Relaxed point defects in PbS (Fm-3m)

Each is one defect in a periodic cell, named by the atoms that it adds and removes. Nearby atoms may have rearranged, and its site needn't be the most stable one. Unless it was free, the lattice is the bulk crystal's, which may come from another functional.

One Pb vacancy (Pb31S32), relaxed in r2SCAN+rVV10:
63
Lattice="0 11.8828 0 -11.8828 0 0 0 0 11.8828" pbc="T T T"
S -8.857 0 0
Pb -5.941 0 0
S -3.026 0 0
Pb -8.991 2.891 0
Pb -2.891 2.891 0
S -5.941 2.986 0
S 0 3.026 0
S -8.896 5.941 0
Pb -5.941 5.941 0
S -2.986 5.941 0
Pb 0 5.941 0
S -5.941 8.896 0
S 0 8.857 0
Pb -8.991 8.991 0
Pb -2.891 8.991 0
Pb -8.991 0 2.891
Pb -2.891 0 2.891
Pb -5.941 2.946 2.946
Pb 0 2.891 2.891
Pb -8.937 5.941 2.946
Pb -2.946 5.941 2.946
Pb -5.941 8.937 2.946
Pb 0 8.991 2.891
S -5.941 0 2.986
S 0 0 3.026
S -8.913 2.97 2.97
S -2.97 2.97 2.97
S -5.941 5.941 2.978
S 0 5.941 2.986
S -8.913 8.913 2.97
S -2.97 8.913 2.97
S -8.896 0 5.941
Pb -5.941 0 5.941
S -2.986 0 5.941
Pb 0 0 5.941
Pb -8.937 2.946 5.941
Pb -2.946 2.946 5.941
S -5.941 2.978 5.941
S 0 2.986 5.941
S -8.905 5.941 5.941
Pb -5.941 5.941 5.941
S -2.978 5.941 5.941
Pb 0 5.941 5.941
Pb -8.937 8.937 5.941
S -5.941 8.905 5.941
Pb -2.946 8.937 5.941
S 0 8.896 5.941
S -5.941 0 8.896
S 0 0 8.857
Pb -5.941 2.946 8.937
S -8.913 2.97 8.913
S -2.97 2.97 8.913
Pb -8.937 5.941 8.937
S -5.941 5.941 8.905
Pb -2.946 5.941 8.937
S 0 5.941 8.896
S -8.913 8.913 8.913
Pb -5.941 8.937 8.937
S -2.97 8.913 8.913
Pb -8.991 0 8.991
Pb -2.891 0 8.991
Pb 0 2.891 8.991
Pb 0 8.991 8.991

One interstitial H atom (HPb27S27, charge +1), loosely relaxed in r2SCAN+rVV10:
55
Lattice="8.9121 0 -8.9121 0 8.9121 -8.9121 8.9121 8.9121 0" pbc="T T T"
H 12.739 11.184 -15.733
Pb 8.909 5.955 -14.859
S 8.905 8.91 -14.858
S 11.89 11.794 -14.855
S 14.865 14.868 -14.838
Pb 14.854 17.811 -14.849
S 8.919 5.93 -11.89
Pb 5.945 5.968 -11.855
Pb 11.887 5.96 -11.882
S 5.941 8.924 -11.873
Pb 8.89 8.9 -11.863
S 11.886 8.913 -11.876
S 8.928 11.876 -11.9
S 14.855 11.888 -11.863
Pb 17.807 11.877 -11.874
S 11.891 14.838 -11.892
Pb 11.884 17.786 -11.867
Pb 5.977 11.886 -11.838
Pb 11.909 11.859 -11.744
Pb 8.858 11.882 -8.95
Pb 5.943 2.975 -8.915
S 8.893 2.974 -8.918
S 5.926 5.94 -8.897
Pb 2.962 5.978 -8.935
Pb 8.882 5.966 -8.919
S 11.866 5.955 -8.924
Pb 5.912 8.939 -8.883
S 8.903 8.921 -8.915
Pb 11.873 8.897 -8.914
S 14.841 8.912 -8.902
S 2.955 8.951 -8.902
S 5.894 11.883 -8.869
S 11.862 11.894 -8.924
S 8.903 14.85 -8.918
Pb 8.775 2.947 -5.973
S 8.923 5.923 -5.951
Pb 11.911 6.034 -5.972
Pb 11.891 11.862 -5.953
S 5.952 2.984 -5.921
S 2.976 5.88 -5.946
Pb 5.965 5.976 -5.934
Pb 2.915 8.724 -5.886
S 5.929 8.949 -5.925
Pb 8.89 8.873 -5.948
S 11.88 8.878 -5.942
Pb 6.162 11.941 -5.865
S 8.952 11.875 -5.949
S 2.976 2.968 -3.013
S 5.947 5.94 -2.961
Pb 8.919 5.941 -2.98
Pb 5.954 8.9 -2.96
S 8.916 8.914 -2.979
Pb 2.887 3.031 -0.233
Pb 5.944 5.95 -0.004
Pb 8.897 8.9 -0.016

One interstitial H atom (HPb27S27, charge -1), relaxed in r2SCAN+rVV10:
55
Lattice="8.9121 0 -8.9121 0 8.9121 -8.9121 8.9121 8.9121 0" pbc="T T T"
Pb 11.886 8.919 -14.853
S 11.877 11.883 -14.899
Pb 5.952 8.914 -14.841
S 8.917 8.896 -14.832
Pb 8.928 11.873 -14.797
Pb 11.889 14.848 -14.826
S 14.86 14.838 -14.844
S 8.796 6.095 -11.992
S 11.895 8.816 -11.882
S 5.96 8.898 -11.876
Pb 14.875 8.922 -11.867
Pb 8.934 8.952 -11.86
Pb 5.997 11.875 -11.864
Pb 11.916 11.866 -11.892
S 14.904 11.885 -11.872
Pb 14.838 14.846 -11.876
Pb 11.894 17.78 -11.876
Pb 11.813 5.834 -11.799
S 8.972 11.93 -11.821
S 11.841 14.779 -11.827
Pb 9.061 3.123 -11.732
H 10.4 4.336 -10.39
Pb 11.767 3.119 -9.026
Pb 8.999 5.831 -8.981
S 11.825 11.931 -8.965
S 5.996 5.936 -8.907
Pb 2.987 5.963 -8.895
S 8.91 8.815 -8.899
Pb 5.944 8.919 -8.907
Pb 11.882 8.95 -8.912
S 14.843 8.897 -8.906
S 2.948 8.962 -8.932
S 5.89 11.883 -8.916
Pb 8.901 11.866 -8.876
Pb 14.819 11.875 -8.901
Pb 5.968 14.847 -8.904
S 8.967 14.778 -8.948
Pb 8.916 17.78 -8.898
S 12.012 6.098 -8.783
S 8.744 2.791 -8.742
S 8.918 5.938 -5.979
S 11.886 8.898 -5.95
Pb 11.892 11.874 -5.972
Pb 8.916 14.846 -5.952
S 5.942 2.949 -5.938
S 2.974 5.936 -5.885
Pb 5.946 5.931 -5.936
S 5.944 8.892 -5.936
Pb 8.927 8.921 -5.919
Pb 5.957 11.879 -5.924
S 8.921 11.884 -5.892
S 3.141 2.793 -3.131
S 5.899 5.94 -2.962
Pb 8.907 5.961 -2.974
S 8.943 8.957 -2.939

One interstitial Na atom (NaPb64S64, charge +1), relaxed in r2SCAN+rVV10:
129
Lattice="-11.8828 0 11.8828 0 11.8828 11.8828 -11.8828 11.8828 0" pbc="T T T"
Pb -2.969 2.972 0.002
Pb -2.973 0.004 2.97
Pb -5.93 2.981 2.98
S -2.974 2.971 2.973
Pb -0.004 2.972 2.967
S -5.939 5.94 2.997
Pb -2.984 5.928 2.982
Pb -8.904 5.954 3.003
Pb -11.877 8.927 2.977
S -8.918 8.916 3.001
Pb -5.954 8.902 3.001
S -11.886 11.884 2.968
Pb -8.929 11.875 2.978
S -5.935 2.998 5.933
Pb -2.981 2.98 5.929
S -8.932 5.929 5.922
Pb -5.932 5.93 5.93
S -3.003 5.939 5.935
Pb -11.851 5.954 5.95
S -11.854 8.916 5.936
Pb -8.927 8.927 5.927
S -5.926 8.927 5.923
S -14.866 11.875 5.941
Pb -11.876 11.875 5.925
S -8.92 11.86 5.934
Pb -5.952 11.851 5.95
S -11.872 14.863 5.939
Pb -8.903 3.004 5.951
Pb -3.006 8.902 5.951
Pb -11.874 2.981 8.924
S -8.921 2.998 8.92
Pb -5.952 3.003 8.901
S -11.857 5.94 8.915
Pb -8.925 5.93 8.922
S -5.925 5.929 8.929
Pb -3.003 5.953 8.903
S -14.84 8.945 8.947
Pb -11.853 8.903 8.901
S -8.931 8.927 8.929
Pb -5.93 8.926 8.924
S -3.003 8.917 8.918
S -17.792 11.902 8.945
Pb -14.811 11.929 8.915
S -11.869 11.871 8.905
Pb -8.905 11.851 8.902
S -5.937 11.862 8.917
Pb -2.982 11.875 8.927
Pb -11.929 14.809 8.914
S -8.948 14.837 8.947
S -14.871 14.868 8.91
S -11.899 17.794 8.945
Pb -17.615 9.124 9.123
Pb -9.119 17.611 9.12
Pb -8.903 8.902 11.849
Pb -11.885 0.004 11.882
S -11.882 2.971 11.881
Pb -8.925 2.98 11.873
S -14.865 5.942 11.872
Pb -11.873 5.928 11.87
S -8.918 5.939 11.851
Pb -5.951 5.954 11.851
S -17.79 8.945 11.897
Pb -14.809 8.915 11.928
S -11.868 8.908 11.867
S -5.936 8.917 11.851
Pb -2.979 8.926 11.875
S -20.796 11.875 11.871
Pb -17.821 11.929 11.926
S -14.851 11.888 11.886
Pb -11.887 11.887 11.884
S -8.908 11.871 11.866
Pb -5.927 11.875 11.872
S -2.971 11.884 11.884
Pb -8.915 14.809 11.927
S -17.827 14.868 11.865
Pb -14.85 14.851 11.887
S -11.886 14.85 11.884
S -5.939 14.864 11.87
S -14.869 17.83 11.868
Pb -11.927 17.821 11.925
S -8.948 17.794 11.896
S -11.872 20.795 11.871
Pb -11.932 8.915 14.804
S -8.949 8.946 14.835
S -11.889 11.889 14.848
Pb -8.918 11.931 14.806
Pb -17.823 14.809 14.808
Pb -11.889 14.851 14.848
S -17.791 17.794 14.838
Pb -14.812 17.821 14.809
S -11.875 5.943 14.861
S -14.87 8.908 14.869
S -17.832 11.871 14.868
Pb -14.853 11.887 14.85
S -5.944 11.876 14.863
S -20.798 14.863 14.865
S -14.852 14.85 14.851
S -8.91 14.868 14.87
Pb -20.806 17.815 14.874
S -11.871 17.831 14.866
Pb -17.817 20.806 14.873
S -14.866 20.795 14.865
Pb -9.132 9.132 17.605
Pb -17.617 17.611 17.618
S -11.902 8.946 17.787
S -14.871 11.871 17.829
Pb -11.931 11.931 17.819
S -8.949 11.903 17.788
S -17.79 14.837 17.788
Pb -14.81 14.809 17.822
Pb -20.806 14.877 17.814
S -11.867 14.868 17.826
Pb -23.746 17.815 17.813
S -20.857 17.77 17.762
S -14.84 17.794 17.789
Pb -14.875 20.806 17.814
S -17.762 20.851 17.76
Pb -17.816 23.742 17.813
Na -19.32 19.323 19.299
S -11.874 11.876 20.793
Pb -17.816 14.879 20.804
S -14.867 14.864 20.798
S -17.772 17.777 20.847
Pb -14.877 17.815 20.804
Pb -23.747 20.806 20.803
Pb -20.807 23.742 20.804
S -20.859 20.851 20.858
Pb -17.815 17.815 23.742
Pb -20.805 20.806 23.744

One interstitial Cl atom (ClPb27S27, charge -1), loosely relaxed in r2SCAN+rVV10:
55
Lattice="8.9121 0 -8.9121 0 8.9121 -8.9121 8.9121 8.9121 0" pbc="T T T"
S 11.635 11.657 -15.111
S 15.104 15.095 -15.111
S 8.921 8.909 -14.854
Pb 11.867 8.921 -14.872
Cl 13.364 13.362 -13.361
S 8.915 5.943 -11.87
S 5.942 8.877 -11.884
Pb 8.91 8.912 -11.887
S 11.866 8.963 -11.865
S 8.894 11.859 -11.872
Pb 6.078 6.002 -11.749
Pb 11.734 11.832 -11.737
S 15.111 11.65 -11.635
S 11.621 15.1 -11.626
Pb 5.97 2.935 -8.894
S 8.912 2.957 -8.909
S 5.952 5.945 -8.912
Pb 8.913 5.934 -8.908
S 11.868 5.945 -8.914
Pb 2.941 5.968 -8.897
S 2.971 8.907 -8.905
Pb 5.938 8.911 -8.915
S 8.91 8.903 -8.912
Pb 11.883 8.908 -8.91
S 14.852 8.906 -8.922
S 5.951 11.859 -8.929
Pb 8.909 11.869 -8.912
S 11.872 11.861 -8.892
S 8.91 14.842 -8.911
Pb 11.752 6 -6.074
Pb 6.075 11.834 -6.08
Pb 5.955 0.008 -5.961
Pb 8.899 2.939 -5.969
S 8.914 5.945 -5.955
Pb 0.018 5.969 -5.971
S 5.96 8.963 -5.96
S 8.929 11.86 -5.953
Pb 3.003 2.978 -5.909
S 5.893 3.037 -5.891
S 3.03 5.888 -5.887
Pb 5.913 5.93 -5.906
Pb 8.915 8.906 -5.94
S 11.884 8.879 -5.943
Pb 2.954 0.006 -2.957
S 3.031 3.035 -3.025
Pb 5.914 2.981 -3.001
Pb 3.008 5.929 -3.005
S 5.882 5.884 -3.032
Pb 5.957 8.911 -2.957
S 8.904 8.905 -2.973
Pb 0.026 2.934 -2.941
Pb 8.893 5.966 -2.945
Pb 2.944 2.934 -0.02
Pb 5.968 5.966 -0.023
Pb 8.911 8.91 -0.002

One interstitial Cl atom (ClPb27S27, charge +1), loosely relaxed in r2SCAN+rVV10:
55
Lattice="8.9121 0 -8.9121 0 8.9121 -8.9121 8.9121 8.9121 0" pbc="T T T"
Cl 11.885 11.788 -14.961
S 14.957 14.773 -14.961
S 8.9 8.87 -14.919
Pb 14.902 17.75 -14.892
S 12.522 14.276 -12.703
S 11.863 8.875 -11.965
S 8.903 11.807 -11.96
Pb 6.182 5.939 -11.877
S 9.002 5.877 -11.926
S 5.937 8.872 -11.939
Pb 8.924 8.853 -11.906
Pb 5.954 11.817 -11.903
S 14.902 11.774 -11.929
Pb 11.837 11.689 -11.729
S 11.307 15.137 -11.345
S 11.802 5.908 -9.112
S 8.884 2.922 -8.965
S 5.863 5.878 -8.976
Pb 8.894 5.89 -8.989
S 8.871 8.88 -8.973
Pb 11.876 8.867 -8.991
S 14.802 8.868 -8.959
S 5.914 11.817 -8.96
Pb 8.868 11.83 -8.965
Pb 14.887 11.814 -8.976
Pb 5.967 14.806 -8.956
Pb 8.927 17.749 -8.976
S 2.933 8.921 -8.943
Pb 5.941 8.866 -8.937
S 11.865 11.823 -8.895
S 8.827 14.812 -8.939
Pb 3.003 5.854 -8.695
Pb 11.839 6.129 -6.315
S 5.964 2.895 -6.001
Pb 8.801 2.899 -6.003
Pb 5.972 5.917 -5.977
S 8.993 5.885 -5.976
Pb 2.992 8.756 -5.964
S 5.928 8.859 -6.006
Pb 8.894 8.865 -5.97
S 11.859 8.936 -6.029
S 8.912 11.821 -6.011
Pb 11.908 11.835 -5.955
Pb 6.076 11.851 -5.952
Pb 8.877 14.816 -6.026
S 3.054 5.924 -5.878
Pb 8.654 5.839 -3.07
Pb 3.008 0.038 -3.003
S 2.984 2.916 -3
Pb 2.967 5.901 -3.02
S 5.823 5.867 -3.045
Pb 5.968 8.877 -2.988
S 8.864 8.884 -3.042
Pb 8.89 11.785 -2.999
Pb 2.971 2.906 -0.174

One interstitial Al atom (AlPb27S27, charge +3), loosely relaxed in r2SCAN+rVV10:
55
Lattice="8.9121 0 -8.9121 0 8.9121 -8.9121 8.9121 8.9121 0" pbc="T T T"
Pb 14.851 17.813 -14.852
S 8.896 8.901 -14.844
S 12.063 12.119 -14.682
S 14.695 14.643 -14.694
Al 13.374 13.399 -13.366
S 14.683 12.116 -12.056
S 12.047 14.643 -12.042
S 9.004 5.933 -11.887
S 11.889 8.773 -11.889
Pb 8.91 8.912 -11.889
Pb 14.872 8.917 -11.864
S 5.956 9.048 -11.868
S 8.832 11.887 -11.879
Pb 8.908 14.87 -11.859
Pb 11.886 17.815 -11.887
Pb 6.225 6.24 -11.604
Pb 11.624 11.597 -11.629
S 11.889 5.931 -9.002
S 5.944 11.889 -8.991
Pb 8.911 0.002 -8.911
Pb 5.949 2.945 -8.893
S 8.91 2.977 -8.914
Pb 8.913 5.925 -8.913
S 2.98 8.902 -8.93
Pb 5.935 8.913 -8.915
S 8.913 8.898 -8.912
Pb 11.888 8.91 -8.913
S 14.844 8.906 -8.896
Pb 8.91 11.879 -8.913
S 8.913 14.84 -8.911
Pb 5.964 14.87 -8.916
Pb 11.86 14.865 -8.905
S 5.937 5.933 -8.825
S 11.876 11.884 -8.835
Pb 11.603 6.229 -6.221
Pb 6.199 11.594 -6.201
S 6.008 2.863 -6.006
Pb 8.89 2.943 -5.951
S 2.896 6.051 -6.016
Pb 2.953 8.91 -5.957
S 11.866 9.046 -5.96
Pb 8.917 14.864 -5.962
Pb 2.969 2.985 -5.942
Pb 5.924 5.915 -5.925
S 8.821 5.931 -5.937
S 5.934 8.773 -5.937
Pb 8.911 8.911 -5.938
S 8.992 11.885 -5.947
Pb 0.019 2.948 -2.964
Pb 5.939 2.987 -2.972
Pb 2.986 5.916 -2.987
S 8.929 8.906 -2.98
S 2.906 2.863 -2.907
S 6.019 6.052 -2.897
Pb 2.962 2.946 -0.023

One interstitial Al atom (AlPb27S27, charge +1), relaxed in r2SCAN+rVV10:
55
Lattice="8.9121 0 -8.9121 0 8.9121 -8.9121 8.9121 8.9121 0" pbc="T T T"
Pb 14.864 14.861 -17.799
Pb 17.813 14.857 -14.86
S 8.903 8.92 -14.835
Pb 14.846 17.776 -14.845
S 14.78 14.69 -14.722
S 12.129 12.19 -14.611
Al 13.438 13.559 -13.299
S 14.71 12.141 -12.028
S 12.019 14.691 -11.954
S 9.079 5.941 -11.921
S 11.917 8.792 -11.888
Pb 8.925 8.907 -11.888
S 5.964 9.064 -11.859
S 8.85 11.877 -11.878
Pb 8.941 14.861 -11.872
Pb 11.89 17.777 -11.891
Pb 11.647 11.61 -11.65
Pb 6.334 6.245 -11.491
S 11.911 5.931 -9.021
S 5.947 11.878 -8.974
Pb 5.955 2.968 -8.885
S 8.911 3.005 -8.914
Pb 8.905 5.968 -8.919
S 2.989 8.92 -8.921
Pb 5.935 8.908 -8.899
Pb 11.886 8.903 -8.927
S 14.86 8.941 -8.879
S 8.929 8.981 -8.896
Pb 8.912 11.912 -8.913
S 8.92 14.882 -8.905
Pb 11.877 14.857 -8.922
S 11.89 11.868 -8.818
S 5.903 5.942 -8.75
Pb 11.551 6.187 -6.274
Pb 6.177 11.611 -6.177
S 6.027 2.86 -5.979
Pb 8.878 2.947 -5.963
S 2.914 6.065 -5.997
Pb 2.944 8.879 -5.968
Pb 2.969 2.999 -5.943
Pb 5.9 5.902 -5.877
S 8.802 5.93 -5.913
S 5.935 8.793 -5.909
Pb 8.898 8.902 -5.939
S 11.879 9.057 -5.947
S 9.009 11.868 -5.935
Pb 0.028 2.967 -2.957
Pb 5.946 3.012 -2.966
Pb 3.037 5.901 -3.012
Pb 5.953 8.901 -2.96
S 8.947 8.94 -2.964
S 2.933 2.861 -2.889
S 6.041 6.064 -2.876
Pb 2.951 2.948 -0.037
Pb 8.909 8.911 -0.003

One interstitial O atom (OPb27S27, charge -2), loosely relaxed in r2SCAN+rVV10:
55
Lattice="8.9121 0 -8.9121 0 8.9121 -8.9121 8.9121 8.9121 0" pbc="T T T"
S 11.704 11.699 -15.038
S 15.032 15.054 -15.033
S 8.92 8.905 -14.858
Pb 14.715 12.055 -14.709
Pb 12.035 14.686 -14.698
O 13.367 13.354 -13.369
Pb 12.024 12.057 -12.018
Pb 14.701 14.679 -12.031
S 8.906 5.934 -11.875
Pb 11.866 5.958 -11.87
S 5.926 8.902 -11.9
Pb 8.91 8.905 -11.893
S 11.884 8.939 -11.882
Pb 5.963 11.864 -11.86
S 8.898 11.867 -11.877
S 15.038 11.698 -11.703
S 11.703 15.055 -11.702
Pb 5.937 2.969 -8.87
S 8.916 2.958 -8.915
Pb 2.979 5.94 -8.866
S 5.947 5.936 -8.917
Pb 8.911 5.932 -8.912
S 11.871 5.937 -8.912
S 2.969 8.907 -8.905
Pb 5.93 8.908 -8.914
S 8.913 8.904 -8.912
Pb 11.894 8.908 -8.909
S 14.854 8.903 -8.924
S 5.948 11.866 -8.931
Pb 8.908 11.877 -8.905
S 11.876 11.871 -8.895
S 8.912 14.846 -8.914
S 8.912 5.939 -5.953
Pb 5.957 5.958 -5.957
S 8.934 11.867 -5.951
Pb 11.86 11.863 -5.961
Pb 5.936 0.05 -5.942
S 5.922 2.999 -5.925
Pb 8.871 2.974 -5.936
Pb 0.048 5.933 -5.931
S 2.992 5.923 -5.925
Pb 2.98 8.873 -5.937
S 5.945 8.934 -5.943
Pb 8.916 8.909 -5.929
S 11.897 8.91 -5.929
Pb 2.97 0.049 -2.974
Pb 0.043 2.969 -2.979
S 2.99 2.999 -2.99
S 5.922 5.925 -2.993
Pb 8.87 5.939 -2.98
Pb 5.936 8.875 -2.978
S 8.902 8.906 -2.971
Pb 2.98 2.968 -0.043
Pb 5.933 5.936 -0.044
Pb 8.91 8.908 -0.005

One interstitial O atom (OPb64S64), loosely relaxed in r2SCAN+rVV10:
129
Lattice="-11.8828 0 11.8828 0 11.8828 11.8828 -11.8828 11.8828 0" pbc="T T T"
Pb -0.173 2.947 2.937
S -11.886 11.922 2.944
S -3.098 2.986 2.958
S -5.962 5.944 2.965
Pb -2.994 5.953 2.969
S -8.909 8.898 2.955
Pb -5.934 8.904 2.97
Pb -8.913 2.976 5.939
S -5.967 2.983 5.925
Pb -2.977 2.983 5.94
Pb -11.888 5.956 5.944
Pb -5.946 5.951 5.936
S -2.988 5.963 5.939
Pb -14.851 8.923 5.939
S -11.89 8.941 5.936
Pb -8.908 8.921 5.938
S -5.951 8.92 5.935
S -14.848 11.903 5.928
Pb -11.865 11.91 5.921
S -8.897 11.924 5.931
S -8.928 5.979 5.959
S -11.91 14.888 5.96
Pb -8.885 14.833 6.104
S -8.907 2.968 8.931
Pb -5.934 2.978 8.895
Pb -8.92 5.949 8.909
Pb -14.861 5.958 8.911
S -11.895 5.961 8.917
S -5.952 5.956 8.904
Pb -2.974 5.959 8.908
Pb -17.823 8.916 8.909
S -14.86 8.928 8.904
Pb -11.889 8.927 8.905
S -8.918 8.923 8.908
Pb -5.94 8.921 8.906
S -2.977 8.929 8.903
S -17.824 11.89 8.908
Pb -14.85 11.893 8.899
S -11.885 11.903 8.893
Pb -8.911 11.881 8.917
S -5.945 11.894 8.909
S -14.85 14.87 8.895
Pb -11.892 14.867 8.914
Pb -5.941 14.861 8.924
S -11.895 17.844 8.918
Pb -8.92 17.833 8.929
S -8.915 14.867 9.028
S -20.806 11.853 11.831
Pb -20.771 14.82 11.83
S -17.794 14.865 11.838
S -11.895 2.969 11.897
Pb -11.885 5.935 11.893
Pb -5.943 5.948 11.876
S -14.863 5.952 11.877
S -8.912 5.957 11.896
S -17.828 8.923 11.873
Pb -14.858 8.918 11.875
S -11.89 8.923 11.879
Pb -8.918 8.932 11.869
S -5.948 8.927 11.872
Pb -2.98 8.921 11.872
Pb -17.817 11.881 11.868
S -14.864 11.89 11.867
Pb -11.884 11.889 11.876
S -8.926 11.89 11.867
Pb -5.953 11.89 11.875
S -2.986 11.892 11.865
Pb -14.85 14.862 11.866
S -11.882 14.865 11.897
Pb -8.927 14.861 11.911
S -5.946 14.866 11.87
Pb -3 14.862 11.868
S -14.859 17.837 11.877
Pb -11.888 17.832 11.883
S -8.922 17.823 11.894
Pb -5.955 17.828 11.887
S -11.891 20.8 11.878
Pb -8.917 20.78 11.869
O -20.136 14.143 14.193
Pb -8.899 6.085 14.837
S -14.863 8.92 14.846
Pb -20.749 11.809 14.799
Pb -14.841 11.876 14.844
S -11.879 11.918 14.838
Pb -8.919 11.906 14.849
S -5.942 11.894 14.849
Pb -2.986 11.875 14.839
Pb -17.774 14.821 14.824
S -14.882 14.85 14.834
Pb -11.889 14.863 14.85
S -17.841 17.84 14.84
S -14.864 20.804 14.845
Pb -11.885 20.8 14.846
S -11.909 5.979 14.865
Pb -11.898 8.922 14.85
Pb -5.936 8.924 14.85
S -8.929 9.016 14.854
S -17.782 11.856 14.852
S -8.977 14.893 14.905
Pb -5.977 14.859 14.855
Pb -14.861 17.83 14.85
Pb -8.926 17.822 14.859
S -11.907 17.859 14.858
S -21.099 15.112 15.152
Pb -11.882 5.943 17.821
Pb -14.85 8.92 17.824
S -11.896 8.942 17.823
Pb -8.912 8.916 17.83
Pb -17.816 11.884 17.819
S -14.849 11.903 17.812
Pb -11.879 11.893 17.81
S -8.911 11.915 17.808
Pb -5.939 11.887 17.813
S -17.851 14.85 17.82
Pb -14.858 14.861 17.825
S -11.913 14.881 17.84
Pb -17.842 17.814 17.816
S -14.871 17.842 17.819
S -20.816 17.858 17.846
S -17.834 20.802 17.817
Pb -11.89 8.919 20.783
Pb -14.856 11.894 20.783
S -11.891 11.901 20.775
Pb -8.913 11.874 20.772
S -14.859 14.869 20.783
Pb -11.896 14.865 20.786
S -17.835 17.833 20.788
S -20.802 20.8 20.789
Pb -11.891 11.885 23.743

One interstitial B atom (BPb27S27, charge +3), relaxed in r2SCAN+rVV10:
55
Lattice="8.9121 0 -8.9121 0 8.9121 -8.9121 8.9121 8.9121 0" pbc="T T T"
S 8.912 8.903 -14.827
S 12.219 12.283 -14.51
S 14.518 14.503 -14.511
B 13.367 13.395 -13.362
S 14.517 12.283 -12.214
S 12.217 14.502 -12.211
S 9.047 5.92 -11.887
S 11.921 8.742 -11.893
Pb 8.907 8.914 -11.911
Pb 14.856 8.932 -11.883
S 5.961 9.099 -11.864
S 8.792 11.894 -11.891
Pb 8.91 14.863 -11.869
Pb 11.659 11.642 -11.664
Pb 6.184 6.195 -11.643
S 11.911 5.917 -9.04
S 5.94 11.891 -9.028
Pb 5.953 2.943 -8.894
S 8.921 2.972 -8.903
Pb 8.907 5.906 -8.917
S 3.001 8.903 -8.916
Pb 5.912 8.912 -8.916
S 8.931 8.888 -8.896
Pb 11.873 8.895 -8.947
S 14.865 8.903 -8.874
Pb 8.904 11.867 -8.921
S 8.929 14.835 -8.903
Pb 11.858 14.857 -8.915
S 5.943 5.921 -8.781
S 11.899 11.891 -8.791
Pb 11.641 6.188 -6.187
Pb 6.157 11.646 -6.16
S 6.069 2.808 -6.063
S 2.826 6.124 -6.08
Pb 8.884 2.937 -5.966
Pb 2.932 8.918 -5.986
Pb 8.876 8.897 -5.954
Pb 14.835 8.899 -5.957
Pb 11.866 11.902 -5.962
Pb 8.909 14.862 -5.975
Pb 5.923 5.923 -5.937
S 8.781 5.915 -5.915
S 5.936 8.746 -5.907
S 11.897 9.098 -5.927
S 9.035 11.889 -5.93
Pb 5.951 2.994 -2.963
Pb 2.98 5.922 -2.987
S 8.954 8.898 -2.965
Pb 11.869 8.895 -2.99
Pb 8.927 11.848 -2.956
S 2.847 2.807 -2.847
S 6.092 6.129 -2.825
Pb 2.945 2.935 -0.025
Pb 5.957 5.952 -0.003
Pb 8.897 8.909 -0.02

One interstitial B atom (BPb27S27, charge +1), relaxed in r2SCAN+rVV10:
55
Lattice="8.9121 0 -8.9121 0 8.9121 -8.9121 8.9121 8.9121 0" pbc="T T T"
Pb 14.835 14.866 -17.787
S 11.783 11.804 -14.954
S 8.843 8.895 -14.829
Pb 14.785 17.762 -14.824
S 14.631 14.651 -14.393
B 14.112 14.146 -12.629
S 9.241 5.869 -12.102
S 12.35 14.651 -12.105
S 11.901 8.801 -11.956
S 14.701 12.427 -12.038
Pb 11.908 17.758 -11.951
Pb 9.035 8.932 -11.92
S 5.877 9.127 -11.945
Pb 11.792 11.755 -11.938
Pb 5.953 11.892 -11.873
S 8.86 11.862 -11.931
Pb 8.957 14.866 -11.901
Pb 6.649 6.495 -11.178
S 11.878 5.909 -9.089
S 8.853 3.044 -8.97
S 2.995 8.894 -8.981
Pb 11.868 8.885 -8.954
S 11.837 11.832 -9.019
S 5.892 11.862 -8.969
Pb 11.81 14.783 -8.981
S 8.846 14.889 -8.97
Pb 8.952 5.985 -8.873
S 14.864 8.933 -8.929
S 8.943 8.993 -8.883
Pb 8.901 11.877 -8.924
Pb 14.801 11.876 -8.86
Pb 5.906 8.931 -8.791
S 5.72 5.87 -8.588
S 2.796 5.858 -6.118
Pb 11.681 5.854 -6.141
S 5.845 2.811 -6
Pb 8.854 2.905 -6.008
Pb 2.881 8.826 -6.031
S 11.822 8.825 -6.005
Pb 8.873 8.886 -5.957
Pb 5.888 11.756 -6.034
S 8.805 11.832 -5.986
Pb 11.807 11.802 -6.017
Pb 8.848 14.783 -6.013
S 8.731 5.911 -5.945
S 5.868 8.799 -5.924
Pb 5.844 5.871 -5.849
S 2.912 2.809 -3.068
Pb 3.068 5.87 -3.067
S 8.896 8.936 -2.96
Pb 8.963 11.875 -3.024
Pb 5.987 8.894 -2.924
S 6.199 6.146 -2.723
Pb 2.905 2.902 -0.059
Pb 8.882 8.903 -0.03

One interstitial B atom (BPb27S27, charge +2, atomic moments summing to 0.5 μB), loosely relaxed in r2SCAN+rVV10:
55
Lattice="8.9121 0 -8.9121 0 8.9121 -8.9121 8.9121 8.9121 0" pbc="T T T"
Pb 14.865 14.879 -17.793
S 8.841 8.884 -14.863
S 11.8 11.818 -14.937
S 14.603 14.614 -14.413
B 13.947 13.979 -12.791
S 14.664 12.421 -12.073
S 12.328 14.616 -12.131
S 9.186 5.893 -12.024
S 11.9 8.795 -11.952
Pb 9.02 8.955 -11.914
S 5.9 9.16 -11.92
Pb 11.764 11.728 -11.897
S 8.851 11.88 -11.915
Pb 8.948 14.879 -11.873
Pb 14.903 8.936 -11.834
Pb 6.539 6.471 -11.291
S 11.852 5.901 -9.058
S 8.872 2.973 -8.952
S 2.961 8.884 -8.983
S 11.845 11.834 -8.988
S 5.909 11.882 -8.974
S 8.862 14.841 -8.96
Pb 8.955 5.925 -8.87
S 8.893 8.917 -8.933
Pb 11.87 8.886 -8.93
S 14.837 8.917 -8.918
Pb 8.916 11.852 -8.909
Pb 11.848 14.798 -8.931
Pb 5.907 2.96 -8.842
Pb 5.912 8.957 -8.804
S 5.798 5.896 -8.646
S 2.807 5.871 -6.104
Pb 11.686 5.911 -6.137
Pb 5.93 11.728 -6.062
S 5.862 2.823 -6.023
Pb 8.893 2.907 -5.989
S 8.765 5.901 -5.971
Pb 2.902 8.869 -6.012
Pb 8.894 8.886 -5.957
S 11.814 8.856 -6.011
S 8.837 11.834 -5.979
Pb 11.824 11.811 -6
Pb 8.894 14.799 -5.977
Pb 5.884 5.904 -5.869
S 5.871 8.794 -5.923
Pb 14.805 8.906 -5.918
S 2.888 2.821 -3.051
Pb 0.069 2.959 -3.007
Pb 5.953 3.015 -2.96
Pb 3.047 5.9 -3.029
S 8.907 8.917 -2.987
Pb 11.904 8.903 -3.021
S 6.154 6.162 -2.765
Pb 2.925 2.906 -0.021
Pb 8.907 8.904 -0.005
